Relaxed structures from a DFT study of these cases:
- an O vacancy with added Cl near the interface of orthorhombic Hf0.5Zr0.5O2(100) on amorphous SiO2
- an O vacancy near the interface of orthorhombic Hf0.5Zr0.5O2(100) on amorphous SiO2

They can include metastable forms and reference structures, such as a clean host or a free molecule. Learned potentials proposed many of the starting structures, and made any amorphous part.

A periodic cell (ClHf25O173Si37Zr25, charge +2, net moment 1 μB), relaxed in r2SCAN:
261
Lattice="11.3069 0 0 0.0483 11.343 0 0 0 25.8547" pbc="T T T"
O 9.677 8 0
O 11.18 10.288 0.026
O 6.731 1.072 0.141
O 2.863 6.024 0.154
O 4.937 7.668 0.214
O 9.305 1.877 0.272
O 0.326 6.777 0.316
O 7.256 8.843 0.255
O 4.873 4.112 0.397
O 2.44 10.931 0.372
Zr 2.433 1.844 0.936
Zr 9.116 4.114 0.915
Hf 1.087 4.97 0.912
Hf 3.551 9.306 1.038
Zr 11.297 8.614 1.163
Zr 6.836 10.702 1.25
Hf 5.92 2.774 1.336
Zr 4.644 5.85 1.258
Hf 10.47 0.612 1.417
Hf 8.233 7.4 1.386
O 8.803 10.733 1.736
O 4.263 1.59 1.776
O 10.92 3.685 1.815
O 6.593 6.194 1.848
O 1.86 8.446 1.88
O 7.699 3.318 2.413
O 2.038 3.413 2.439
O 5.336 10.09 2.402
O 0.942 1.09 2.462
O 9.925 7.923 2.547
O 8.902 5.606 2.574
O 4.17 7.922 2.643
O 6.502 1.022 2.73
O 3.238 5.587 2.658
O 11.049 10.233 2.675
O 0.717 6.115 2.935
O 5.304 4.003 3.01
O 7.497 8.659 2.972
O 3.021 10.722 3.028
O 9.798 1.615 3.107
Zr 4.612 0.509 3.596
Zr 0.275 2.851 3.592
Zr 7.064 5.108 3.619
Zr 2.429 7.324 3.588
Zr 9.276 9.694 3.693
Hf 5.654 8.589 3.934
Hf 7.963 1.81 3.992
Hf 3.439 4.072 3.994
Hf 10.314 6.298 3.987
Hf 1.264 10.886 3.962
O 3.495 1.977 4.46
O 10.339 4.233 4.511
O 5.832 6.525 4.466
O 1.255 8.793 4.495
O 8.099 11.096 4.519
O 0.516 1.283 5.045
O 9.585 8.087 5.048
O 5.074 10.333 5.024
O 7.313 3.548 5.053
O 2.764 5.807 5.116
O 1.684 3.554 5.227
O 8.473 5.825 5.214
O 6.182 1.29 5.317
O 3.952 8.079 5.251
O 10.715 10.383 5.259
O 4.7 4.245 5.713
O 0.184 6.51 5.72
O 6.971 8.805 5.673
O 2.472 11.074 5.722
O 9.173 2.005 5.764
Zr 4.593 6.34 6.244
Zr 0.093 8.625 6.235
Zr 2.321 1.798 6.263
Zr 9.13 4.076 6.264
Zr 6.866 10.88 6.256
Hf 10.385 0.623 6.587
Hf 5.888 2.873 6.619
Hf 1.38 5.129 6.632
Hf 8.133 7.42 6.557
Hf 3.66 9.672 6.583
O 6.444 6.232 7.117
O 1.947 8.521 7.115
O 4.157 1.751 7.184
O 10.958 3.971 7.179
O 8.697 10.825 7.172
O 0.831 1.13 7.637
O 9.9 7.956 7.639
O 5.412 10.227 7.646
O 7.648 3.433 7.722
O 3.171 5.637 7.683
O 8.804 5.68 7.845
O 11.079 10.207 7.811
O 2.009 3.379 7.919
O 4.296 7.973 7.866
O 6.555 1.146 7.962
O 7.522 8.554 8.333
O 9.77 1.749 8.446
O 5.295 3.946 8.415
O 0.771 6.266 8.354
O 3.062 10.81 8.365
Zr 2.519 7.444 8.838
Zr 9.249 9.718 8.833
Zr 4.756 0.618 8.917
Zr 0.184 2.861 8.924
Zr 6.966 5.233 8.896
Hf 10.214 6.424 9.153
Hf 1.224 10.869 9.154
Hf 7.911 1.963 9.311
Hf 3.487 4.024 9.256
Hf 5.711 8.692 9.271
O 5.694 6.6 9.717
O 1.259 8.8 9.66
O 10.42 4.381 9.89
O 3.557 1.954 9.952
O 8.328 11.297 9.994
O 0.608 1.232 10.214
O 2.756 5.796 10.211
O 9.595 8.143 10.233
O 5.147 10.445 10.24
O 10.719 10.368 10.326
O 7.323 3.721 10.422
O 8.437 5.965 10.411
O 6.198 1.458 10.617
O 1.664 3.509 10.566
O 3.875 8.173 10.596
O 0.049 6.572 11.018
O 6.996 8.947 10.95
O 4.636 4.283 11.057
O 2.353 10.888 11.131
O 9.173 2.247 11.151
Zr 0.135 8.654 11.387
Hf 9.778 0.388 11.526
Zr 2.263 1.591 11.496
Zr 9.087 4.302 11.525
Zr 4.466 6.375 11.466
Hf 1.295 5.188 11.586
Zr 6.656 10.964 11.683
Hf 8.201 7.563 11.816
Hf 5.978 3.064 12.096
O 6.395 6.342 12.177
Hf 3.35 9.496 12.304
O 1.754 8.336 12.369
O 10.967 4.109 12.567
O 8.385 11.071 12.602
O 2.722 5.979 12.809
O 9.882 8.208 12.89
O 10.808 10.288 12.875
O 3.512 1.163 12.996
O 8.83 5.847 13.012
O 6.101 1.29 13.142
O 5.106 10.44 13.099
Cl 0.338 1.04 13.191
O 7.549 3.82 13.238
O 4.606 7.659 13.247
O 1.949 3.502 13.362
O 7.276 8.28 13.525
O 4.666 3.53 13.564
Si 6.122 7.199 13.609
Si 4.792 0.568 13.816
Si 0.445 3.99 13.979
Si 10.254 9.262 14.079
Si 7.887 5.161 14.182
O 2.708 9.933 14.176
Si 3.322 3.605 14.396
O 0.76 5.547 14.366
Si 2.312 6.157 14.423
O 6.551 6.003 14.653
O 0.283 8.827 14.818
O 11.142 2.969 14.993
O 3.206 5.038 15.149
O 2.438 7.52 15.213
Si 1.854 9.041 15.198
O 9.127 9.606 15.156
O 4.753 0.724 15.433
O 2.923 2.478 15.485
O 8.814 5.022 15.495
O 0.368 0.427 16
Si 11.117 1.92 16.246
Si 4.122 1.893 16.412
O 9.561 7.403 16.488
O 9.548 1.753 16.563
O 5.104 3.188 16.573
Si 9.192 8.983 16.682
O 1.755 9.663 16.699
Si 9.443 5.816 16.79
O 10.836 5.069 17.152
Si 0.52 10.612 17.165
O 0.613 2.705 17.399
O 7.524 3.141 17.387
O 10.426 9.788 17.373
O 7.771 9.156 17.462
Si 6.055 3.616 17.818
O 3.654 1.454 17.897
Si 8.738 2.228 17.88
O 8.607 5.617 18.129
Si 11.12 3.857 18.217
O 6.082 5.189 18.224
O 0.752 0.089 18.525
O 8.18 0.92 18.624
O 9.767 3.128 18.767
Si 7.064 8.941 18.94
O 5.576 2.739 19.083
Si 7.333 5.846 19.066
O 5.45 9.074 19.193
Si 4.242 1.873 19.378
O 0.726 4.346 19.414
O 7.326 7.416 19.364
O 1.315 6.93 19.706
O 7.77 10.006 19.924
Si 8.456 0.095 19.985
O 0.58 9.403 20.012
Si 0.309 10.979 20.002
O 4.671 0.538 20.149
O 10.063 11.233 20.202
O 3.298 2.705 20.415
Si 1.206 5.48 20.421
O 7.507 5.079 20.469
O 3.086 8.781 20.452
Si 1.554 8.278 20.578
Si 4.692 8.818 20.629
O 2.669 5.157 20.988
O 1.028 0.456 21.138
O 7.943 0.992 21.197
O 5.114 4.382 21.216
O 5.189 7.453 21.352
Si 3.6 3.944 21.455
Si 4.698 0.174 21.734
Si 6.606 4.643 21.737
O 0.186 5.568 21.676
O 5.104 9.953 21.714
O 1.04 8.004 22.099
O 7.233 3.296 22.341
O 3.28 0.413 22.412
Si 7.237 1.695 22.429
Si 1.711 0.665 22.568
O 5.747 1.089 22.552
Si 0.437 6.677 22.83
O 6.505 5.8 22.868
Si 5.464 7.041 22.895
O 3.417 3.693 23.053
O 1.422 2.149 23.152
O 4.086 6.702 23.658
O 10.382 6.806 23.681
O 6.172 8.247 23.74
O 1.22 10.935 23.669
O 8.105 1.374 23.768
O 1.598 6.251 23.858
Si 2.536 2.862 24.126
Si 2.818 6.966 24.657
O 3.33 1.743 24.97
O 2.643 8.494 25.167
Si 5.88 8.693 25.241
Si 7.934 1.898 25.259
Si 10.181 6.453 25.258
Si 1.136 11.114 25.252
O 1.884 3.591 25.48
O 10.682 4.797 25.498
O 7.443 3.403 25.622
O 5.207 10.119 25.631
O 0.596 1.24 25.785
O 8.638 5.903 25.811

A periodic cell (ClHf25O173Si37Zr25, charge +2, net moment 1 μB), relaxed in r2SCAN:
261
Lattice="11.3069 0 0 0.0483 11.343 0 0 0 25.8547" pbc="T T T"
O 9.673 7.998 -0.002
O 11.168 10.27 0.025
O 6.735 1.073 0.143
O 2.821 5.997 0.06
O 4.731 7.769 0.226
O 9.303 1.879 0.268
O 0.324 6.761 0.285
O 7.166 8.816 0.276
O 2.434 10.858 0.329
O 4.865 4.161 0.407
Zr 9.095 4.117 0.925
Hf 1.048 4.948 0.939
Zr 2.43 1.841 0.961
Zr 4.616 5.916 1.237
Zr 11.315 8.593 1.165
Hf 5.904 2.799 1.336
Hf 3.638 9.516 1.331
Zr 6.864 10.725 1.266
Hf 10.476 0.608 1.417
Hf 8.223 7.408 1.387
O 1.945 8.424 1.746
O 8.814 10.723 1.716
O 4.269 1.578 1.787
O 10.904 3.681 1.824
O 6.553 6.23 1.832
O 7.693 3.324 2.411
O 2.024 3.415 2.445
O 0.958 1.079 2.463
O 9.931 7.924 2.542
O 5.373 10.113 2.465
O 3.215 5.591 2.603
O 8.874 5.622 2.571
O 6.516 1.038 2.728
O 4.182 7.944 2.732
O 11.062 10.226 2.666
O 0.707 6.14 2.904
O 5.303 3.995 3.019
O 7.511 8.659 2.985
O 3.045 10.716 3.004
O 9.803 1.606 3.1
Zr 0.271 2.852 3.617
Zr 7.056 5.111 3.633
Zr 2.423 7.31 3.612
Zr 4.679 0.558 3.668
Zr 9.29 9.691 3.708
Hf 7.981 1.82 4.005
Hf 3.443 4.082 3.991
Hf 10.303 6.304 3.997
Hf 5.694 8.578 4.006
Hf 1.256 10.897 3.983
O 3.497 1.989 4.445
O 1.268 8.796 4.449
O 10.341 4.24 4.5
O 5.85 6.524 4.482
O 8.103 11.099 4.512
O 0.517 1.285 5.036
O 9.59 8.091 5.049
O 5.079 10.341 5.042
O 7.315 3.557 5.053
O 2.776 5.811 5.086
O 1.691 3.556 5.223
O 8.487 5.827 5.22
O 10.744 10.383 5.248
O 6.176 1.297 5.3
O 3.977 8.072 5.298
O 4.697 4.244 5.708
O 0.211 6.521 5.688
O 6.989 8.812 5.695
O 2.493 11.077 5.695
O 9.178 2.007 5.755
Zr 2.327 1.802 6.284
Zr 9.125 4.08 6.291
Zr 4.597 6.333 6.29
Zr 0.097 8.625 6.253
Zr 6.873 10.892 6.289
Hf 10.383 0.623 6.605
Hf 5.888 2.882 6.642
Hf 1.377 5.129 6.643
Hf 8.143 7.415 6.593
Hf 3.668 9.675 6.614
O 6.452 6.231 7.126
O 1.944 8.534 7.108
O 4.167 1.744 7.169
O 10.963 3.972 7.162
O 8.705 10.816 7.164
O 0.838 1.124 7.606
O 9.918 7.947 7.639
O 7.654 3.427 7.726
O 3.161 5.64 7.67
O 5.429 10.219 7.652
O 11.077 10.206 7.803
O 2.01 3.378 7.916
O 8.806 5.679 7.854
O 4.287 7.973 7.893
O 6.561 1.145 7.954
O 0.767 6.261 8.337
O 7.532 8.544 8.343
O 9.776 1.738 8.424
O 5.291 3.95 8.407
O 3.072 10.816 8.354
Zr 4.769 0.618 8.942
Zr 0.19 2.853 8.935
Zr 6.979 5.216 8.928
Zr 2.507 7.447 8.87
Zr 9.253 9.722 8.862
Hf 10.222 6.418 9.183
Hf 1.234 10.845 9.159
Hf 7.934 1.927 9.349
Hf 3.487 4.008 9.284
Hf 5.722 8.674 9.301
O 5.706 6.584 9.72
O 1.246 8.794 9.663
O 3.562 1.961 9.937
O 10.405 4.356 9.877
O 8.316 11.266 9.996
O 0.651 1.226 10.15
O 2.762 5.793 10.207
O 9.585 8.142 10.24
O 5.148 10.433 10.236
O 10.722 10.383 10.316
O 7.321 3.695 10.428
O 8.45 5.939 10.426
O 6.194 1.435 10.616
O 1.66 3.515 10.576
O 3.882 8.162 10.595
O 0.061 6.561 10.993
O 6.987 8.915 10.979
O 9.181 2.203 11.15
O 4.634 4.271 11.058
O 2.353 10.878 11.121
Zr 0.087 8.671 11.436
Zr 2.241 1.577 11.511
Zr 9.094 4.257 11.544
Zr 4.463 6.368 11.479
Hf 9.825 0.333 11.622
Hf 1.302 5.199 11.61
Zr 6.655 10.934 11.7
Hf 8.212 7.518 11.859
Hf 5.966 3.038 12.111
O 6.38 6.303 12.189
O 1.75 8.305 12.347
Hf 3.32 9.485 12.313
O 10.97 4.182 12.584
O 8.364 11.053 12.625
O 2.741 5.986 12.818
O 9.891 8.035 12.915
O 10.811 10.206 12.851
O 3.502 1.156 12.997
O 8.778 5.766 13.017
Cl 0.299 1.31 13.061
O 6.084 1.265 13.147
O 5.09 10.419 13.107
O 7.53 3.744 13.264
O 4.606 7.645 13.255
O 1.968 3.562 13.383
O 4.67 3.526 13.573
Si 6.109 7.156 13.625
O 7.272 8.228 13.554
Si 4.773 0.547 13.819
Si 0.454 4.014 13.994
Si 10.258 9.2 14.011
Si 7.851 5.097 14.197
O 2.672 9.938 14.165
Si 3.329 3.633 14.409
O 0.782 5.572 14.392
Si 2.332 6.172 14.436
O 6.517 5.946 14.661
O 0.267 8.767 14.816
O 11.128 3.046 15.045
O 9.131 9.566 15.1
O 3.244 5.066 15.165
O 2.47 7.538 15.218
Si 1.824 9.034 15.184
O 4.725 0.712 15.438
O 2.921 2.502 15.492
O 8.781 4.988 15.511
O 0.354 0.429 15.985
Si 11.11 1.924 16.226
Si 4.111 1.892 16.409
O 9.535 7.384 16.482
O 9.541 1.759 16.562
O 5.118 3.169 16.571
Si 9.179 8.971 16.626
O 1.731 9.661 16.686
Si 9.43 5.8 16.782
O 10.829 5.06 17.139
Si 0.492 10.602 17.141
O 10.396 9.781 17.348
O 0.614 2.668 17.404
O 7.525 3.141 17.419
O 7.755 9.164 17.415
Si 6.051 3.617 17.818
O 3.638 1.474 17.903
Si 8.751 2.233 17.887
O 8.613 5.606 18.137
Si 11.133 3.844 18.189
O 6.073 5.196 18.203
O 0.735 0.02 18.535
O 8.195 0.926 18.634
O 9.785 3.13 18.774
Si 7.064 8.953 18.894
Si 7.324 5.855 19.042
O 5.554 2.769 19.1
O 5.449 9.106 19.17
O 0.792 4.349 19.34
O 7.305 7.427 19.323
Si 4.223 1.896 19.38
O 1.367 6.95 19.698
O 7.779 9.998 19.895
Si 8.454 0.09 19.986
Si 0.299 10.964 20.025
O 4.647 0.559 20.153
O 0.561 9.391 20.163
O 10.057 11.236 20.24
O 3.288 2.721 20.436
Si 1.187 5.486 20.37
O 7.477 5.105 20.459
O 3.102 8.815 20.485
Si 1.588 8.265 20.624
Si 4.715 8.857 20.612
O 1.029 0.486 21.129
O 2.591 5.143 21.067
O 7.905 0.971 21.2
O 5.074 4.442 21.241
O 5.213 7.489 21.333
Si 3.574 3.952 21.483
O 0.049 5.585 21.528
Si 4.692 0.194 21.734
Si 6.586 4.668 21.727
O 5.141 9.983 21.704
O 1.144 7.879 22.157
O 7.211 3.313 22.317
O 3.272 0.384 22.429
Si 7.217 1.712 22.419
Si 1.704 0.66 22.564
O 5.72 1.126 22.561
Si 0.385 6.56 22.77
O 6.517 5.833 22.865
Si 5.453 7.051 22.867
O 3.433 3.668 23.085
O 1.424 2.136 23.176
O 4.04 6.623 23.546
O 1.525 5.903 23.722
O 10.377 6.772 23.67
O 1.204 10.921 23.661
O 8.091 1.402 23.759
O 6.037 8.264 23.787
Si 2.538 2.841 24.151
Si 2.72 6.694 24.459
O 2.31 8.262 24.876
O 3.334 1.727 24.999
Si 1.12 11.095 25.246
Si 7.93 1.906 25.256
Si 10.166 6.444 25.256
Si 5.764 8.729 25.288
O 1.884 3.568 25.514
O 10.66 4.784 25.509
O 7.428 3.407 25.626
O 5.159 10.178 25.716
O 0.604 1.222 25.792
O 8.624 5.905 25.81

A periodic cell (ClHf25O173Si37Zr25, net moment 1 μB), relaxed in r2SCAN:
261
Lattice="11.3069 0 0 0.0483 11.343 0 0 0 25.8547" pbc="T T T"
O 9.678 7.993 0.009
O 11.181 10.268 0.019
O 6.73 1.063 0.13
O 2.871 6.012 0.142
O 4.939 7.652 0.218
O 9.305 1.868 0.256
O 0.337 6.779 0.311
O 7.257 8.837 0.251
O 4.879 4.113 0.376
O 2.436 10.922 0.364
Zr 2.418 1.834 0.947
Zr 9.112 4.114 0.922
Hf 1.092 4.973 0.936
Hf 3.553 9.313 1.069
Zr 11.295 8.606 1.182
Hf 5.91 2.771 1.331
Zr 4.643 5.835 1.274
Zr 6.835 10.697 1.257
Hf 10.462 0.604 1.419
Hf 8.228 7.394 1.395
O 8.799 10.73 1.723
O 4.256 1.585 1.759
O 10.916 3.676 1.803
O 6.593 6.187 1.838
O 1.862 8.434 1.87
O 0.938 1.08 2.449
O 7.69 3.31 2.401
O 2.026 3.404 2.424
O 5.327 10.074 2.394
O 3.203 5.574 2.638
O 8.896 5.6 2.566
O 4.162 7.907 2.65
O 9.918 7.916 2.553
O 6.487 1.015 2.717
O 11.039 10.229 2.67
O 0.701 6.108 2.921
O 5.289 4.019 2.979
O 7.489 8.656 2.961
O 3.014 10.709 2.999
O 9.788 1.61 3.09
Zr 4.606 0.501 3.605
Zr 0.263 2.846 3.601
Zr 7.062 5.104 3.63
Zr 2.424 7.316 3.609
Zr 9.273 9.687 3.712
Hf 5.652 8.577 3.949
Hf 7.953 1.801 3.997
Hf 3.43 4.069 3.997
Hf 10.307 6.291 4.003
Hf 1.261 10.877 3.966
O 3.486 1.975 4.425
O 10.325 4.225 4.492
O 5.827 6.516 4.451
O 1.244 8.787 4.479
O 8.085 11.088 4.502
O 0.508 1.274 5.026
O 7.299 3.541 5.038
O 9.572 8.083 5.049
O 5.064 10.325 5.014
O 2.756 5.798 5.102
O 1.675 3.548 5.204
O 8.47 5.817 5.208
O 10.714 10.376 5.249
O 6.178 1.282 5.298
O 3.949 8.065 5.251
O 9.165 1.994 5.741
O 4.692 4.236 5.693
O 0.184 6.508 5.703
O 6.963 8.796 5.662
O 2.475 11.067 5.694
Zr 2.312 1.796 6.27
Zr 9.114 4.064 6.282
Zr 4.575 6.329 6.271
Zr 0.082 8.625 6.255
Zr 6.848 10.88 6.275
Hf 10.375 0.616 6.601
Hf 5.874 2.86 6.63
Hf 1.37 5.119 6.643
Hf 8.118 7.413 6.576
Hf 3.649 9.666 6.599
O 4.155 1.726 7.133
O 10.946 3.96 7.147
O 6.431 6.223 7.105
O 1.939 8.505 7.095
O 8.688 10.806 7.148
O 0.832 1.125 7.61
O 9.895 7.94 7.633
O 5.406 10.209 7.635
O 7.636 3.418 7.71
O 3.15 5.643 7.667
O 8.781 5.673 7.836
O 11.071 10.203 7.801
O 6.537 1.139 7.947
O 2.004 3.379 7.884
O 4.282 7.965 7.87
O 0.753 6.243 8.342
O 7.511 8.543 8.325
O 3.049 10.791 8.336
O 9.749 1.726 8.406
O 5.269 3.946 8.393
Zr 9.24 9.717 8.845
Zr 4.722 0.623 8.938
Zr 0.187 2.841 8.929
Zr 6.95 5.207 8.91
Zr 2.501 7.436 8.856
Hf 10.196 6.406 9.164
Hf 1.229 10.862 9.191
Hf 7.913 1.915 9.328
Hf 3.47 3.972 9.299
Hf 5.703 8.68 9.288
O 1.221 8.773 9.638
O 5.701 6.593 9.71
O 10.335 4.337 9.839
O 3.509 1.953 9.861
O 8.287 11.255 9.973
O 0.574 1.233 10.171
O 2.769 5.801 10.211
O 9.571 8.132 10.229
O 5.13 10.43 10.236
O 10.696 10.364 10.301
O 7.299 3.688 10.412
O 8.424 5.938 10.411
O 1.586 3.568 10.513
O 6.171 1.433 10.616
O 3.881 8.169 10.592
O 0.033 6.547 10.98
O 6.972 8.903 10.972
O 9.141 2.189 11.136
O 4.651 4.284 11.052
O 2.294 10.818 11.095
Zr 0.094 8.662 11.411
Zr 9.077 4.241 11.509
Zr 4.469 6.374 11.474
Hf 9.835 0.335 11.599
Zr 2.19 1.629 11.587
Hf 1.301 5.219 11.592
Zr 6.649 10.928 11.683
Hf 8.205 7.511 11.841
Hf 5.944 3.021 12.091
O 6.393 6.286 12.184
O 1.753 8.263 12.332
Hf 3.284 9.518 12.273
O 10.961 4.177 12.557
O 8.373 11.027 12.597
O 2.769 5.951 12.814
O 10.842 10.2 12.835
O 9.886 8.036 12.899
O 8.787 5.751 13
O 3.443 1.031 13.055
O 6.052 1.236 13.135
Cl 0.17 1.364 13.115
O 5.102 10.366 13.102
O 7.524 3.723 13.263
O 4.612 7.588 13.286
O 1.964 3.525 13.369
O 4.659 3.484 13.581
Si 6.121 7.124 13.625
O 7.281 8.2 13.56
Si 4.759 0.49 13.815
Si 0.449 4.002 13.957
Si 10.26 9.201 13.982
Si 7.87 5.076 14.177
O 2.66 9.905 14.162
O 0.786 5.569 14.329
Si 3.315 3.601 14.4
Si 2.34 6.155 14.415
O 6.539 5.916 14.665
O 0.25 8.755 14.819
O 11.163 3.122 15.108
O 9.131 9.564 15.081
O 3.216 5.03 15.167
O 2.447 7.508 15.231
Si 1.812 9.01 15.176
O 4.74 0.673 15.444
O 2.916 2.472 15.496
O 8.816 4.988 15.495
O 0.391 0.471 15.977
Si 11.146 1.962 16.242
Si 4.114 1.857 16.394
O 9.546 7.391 16.497
O 9.574 1.77 16.567
O 5.113 3.141 16.567
Si 9.184 8.98 16.606
O 1.716 9.66 16.676
Si 9.439 5.802 16.772
Si 0.494 10.629 17.116
O 10.836 5.082 17.186
O 10.388 9.82 17.322
O 7.525 3.115 17.401
O 7.759 9.161 17.407
O 0.621 2.694 17.454
Si 6.05 3.584 17.808
O 3.644 1.44 17.894
Si 8.759 2.224 17.881
O 8.588 5.588 18.106
Si 11.12 3.861 18.234
O 6.061 5.161 18.21
O 0.715 0.084 18.5
O 8.216 0.908 18.625
O 9.763 3.133 18.787
Si 7.067 8.937 18.884
Si 7.316 5.833 19.031
O 5.568 2.721 19.086
O 5.456 9.084 19.18
O 7.304 7.407 19.304
Si 4.228 1.862 19.368
O 0.718 4.349 19.441
O 1.347 6.929 19.715
O 7.791 9.979 19.885
Si 8.469 0.069 19.978
O 0.604 9.398 19.988
Si 0.315 10.971 19.982
O 4.65 0.526 20.145
O 10.071 11.207 20.24
O 3.293 2.696 20.416
Si 1.212 5.484 20.434
O 7.491 5.094 20.45
O 3.108 8.786 20.468
Si 1.573 8.283 20.579
Si 4.718 8.824 20.624
O 2.671 5.147 21.003
O 1.047 0.443 21.119
O 7.921 0.946 21.194
O 5.111 4.367 21.219
O 5.215 7.459 21.348
Si 3.598 3.929 21.463
Si 4.696 0.173 21.73
Si 6.607 4.64 21.721
O 0.188 5.59 21.682
O 5.138 9.96 21.708
O 1.038 8.024 22.094
O 7.255 3.289 22.298
O 3.278 0.383 22.416
Si 7.235 1.689 22.416
O 5.732 1.114 22.538
Si 1.709 0.653 22.562
Si 0.443 6.697 22.838
O 6.511 5.791 22.857
Si 5.473 7.038 22.895
O 1.423 2.141 23.136
O 3.416 3.676 23.057
O 4.091 6.696 23.644
O 10.389 6.819 23.687
O 6.175 8.239 23.745
O 1.207 10.93 23.661
O 8.096 1.375 23.756
O 1.612 6.267 23.847
Si 2.526 2.85 24.134
Si 2.833 6.969 24.662
O 3.316 1.725 24.965
O 2.664 8.496 25.16
Si 7.93 1.894 25.256
Si 10.186 6.451 25.268
Si 5.875 8.683 25.252
Si 1.131 11.101 25.25
O 1.876 3.584 25.479
O 10.686 4.801 25.5
O 7.442 3.399 25.608
O 5.204 10.11 25.63
O 0.588 1.228 25.773
O 8.638 5.899 25.803
